Relaxed crystal structures

CsSc(SO4)2 (P-3), relaxed in r2SCAN+rVV10:
{"group": "P-3", "cell": {"a": 5.056, "c": 8.535}, "sites": [["Cs", "1a", 0, 0, 0], ["Sc", "1b", 0, 0, 0.5], ["S", "2d", "1/3", "2/3", 0.2956], ["O", "2d", "1/3", "2/3", 0.1258], ["O", "6g", 0.2784, 0.3675, 0.3559]]}

CsBi(SO4)2 (P-3), relaxed in r2SCAN+rVV10:
{"group": "P-3", "cell": {"a": 5.088, "c": 8.908}, "sites": [["Cs", "1a", 0, 0, 0], ["Bi", "1b", 0, 0, 0.5], ["S", "2d", "1/3", "2/3", 0.2799], ["O", "2d", "1/3", "2/3", 0.117], ["O", "6g", 0.331, 0.3901, 0.3382]]}

CsBi(SO4)2 (R-3), relaxed in r2SCAN+rVV10:
{"group": "R-3", "cell": {"a": 5.124, "c": 25.598}, "sites": [["Cs", "3b", 0, 0, 0.5], ["Bi", "3a", 0, 0, 0], ["S", "6c", 0, 0, 0.2588], ["O", "6c", 0, 0, 0.2022], ["O", "18f", 0.3411, 0.397, 0.9458]]}

CsAsS2O8 (P1), relaxed in r2SCAN+rVV10:
{"group": "P1", "cell": {"a": 4.786, "b": 4.728, "c": 9.275, "alpha": 90.75, "beta": 88.06, "gamma": 119.14}, "sites": [["Cs", "1a", 0, 0, 0], ["As", "1a", 0.9679, 0.1506, 0.5013], ["S", "1a", 0.3498, 0.7876, 0.3015], ["S", "1a", 0.6345, 0.4236, 0.7107], ["O", "1a", 0.3318, 0.6458, 0.1606], ["O", "1a", 0.6574, 0.2985, 0.8495], ["O", "1a", 0.0725, 0.5515, 0.3994], ["O", "1a", 0.6592, 0.8404, 0.3687], ["O", "1a", 0.3393, 0.0882, 0.299], ["O", "1a", 0.9058, 0.7429, 0.6795], ["O", "1a", 0.3279, 0.417, 0.6955], ["O", "1a", 0.6368, 0.1824, 0.591]]}

CsSb(SO4)2 (P1), relaxed in r2SCAN+rVV10:
{"group": "P1", "cell": {"a": 4.875, "b": 9.431, "c": 5.046, "alpha": 103.53, "beta": 63.34, "gamma": 104.35}, "sites": [["Cs", "1a", 0.904, 0.561, 0.307], ["Sb", "1a", 0.343, 1.0683, 0.9634], ["S", "1a", 0.1665, 0.2511, 0.5904], ["S", "1a", 0.6947, 0.8414, 0.9719], ["O", "1a", 1.0343, 0.1392, 0.3829], ["O", "1a", 0.047, 0.1788, 0.8664], ["O", "1a", 0.0375, 0.3856, 0.67], ["O", "1a", 0.5033, 0.2684, 0.4353], ["O", "1a", 0.0153, 0.8839, 0.9863], ["O", "1a", 0.7281, 0.8606, 0.68], ["O", "1a", 0.4829, 0.9436, 0.2066], ["O", "1a", 0.5884, 0.6901, 1.0342]]}

CsAsS2O8 (P1), relaxed in r2SCAN+rVV10:
{"group": "P1", "cell": {"a": 4.686, "b": 9.422, "c": 5.069, "alpha": 101.05, "beta": 114.71, "gamma": 90.62}, "sites": [["Cs", "1a", 0.78, 0.5, 0.381], ["As", "1a", 0.2038, 0.9965, 0.0707], ["S", "1a", 0.1418, 0.2246, 0.8216], ["S", "1a", 0.5994, 0.7876, 0.9432], ["O", "1a", 0.924, 0.0845, 0.7887], ["O", "1a", 0.4414, 0.1926, 0.0613], ["O", "1a", 0.022, 0.3541, 0.9253], ["O", "1a", 0.1556, 0.2194, 0.5415], ["O", "1a", 0.3689, 0.9018, 0.8155], ["O", "1a", 0.879, 0.8198, 0.8824], ["O", "1a", 0.6792, 0.8129, 0.2572], ["O", "1a", 0.4539, 0.644, 0.7717]]}
